Relaxed crystal structures

Na2Zn3Te4 (Ibam), relaxed in r2SCAN+rVV10:
{"group": "Ibam", "cell": {"a": 6.75, "b": 10.414, "c": 14.624}, "sites": [["Na", "8j", 0.2371, 0.1252, 0], ["Zn", "4b", 0.5, 0, 0.25], ["Zn", "8g", 0, 0.2201, 0.25], ["Te", "16k", 0.2373, 0.3722, 0.138]]}

Rb2Zn3Te4 (Ibam), relaxed in r2SCAN+rVV10:
{"group": "Ibam", "cell": {"a": 6.285, "b": 12.376, "c": 14.885}, "sites": [["Rb", "8j", 0.2335, 0.1242, 0], ["Zn", "4b", 0.5, 0, 0.25], ["Zn", "8g", 0, 0.2322, 0.25], ["Te", "16k", 0.2305, 0.3712, 0.1455]]}
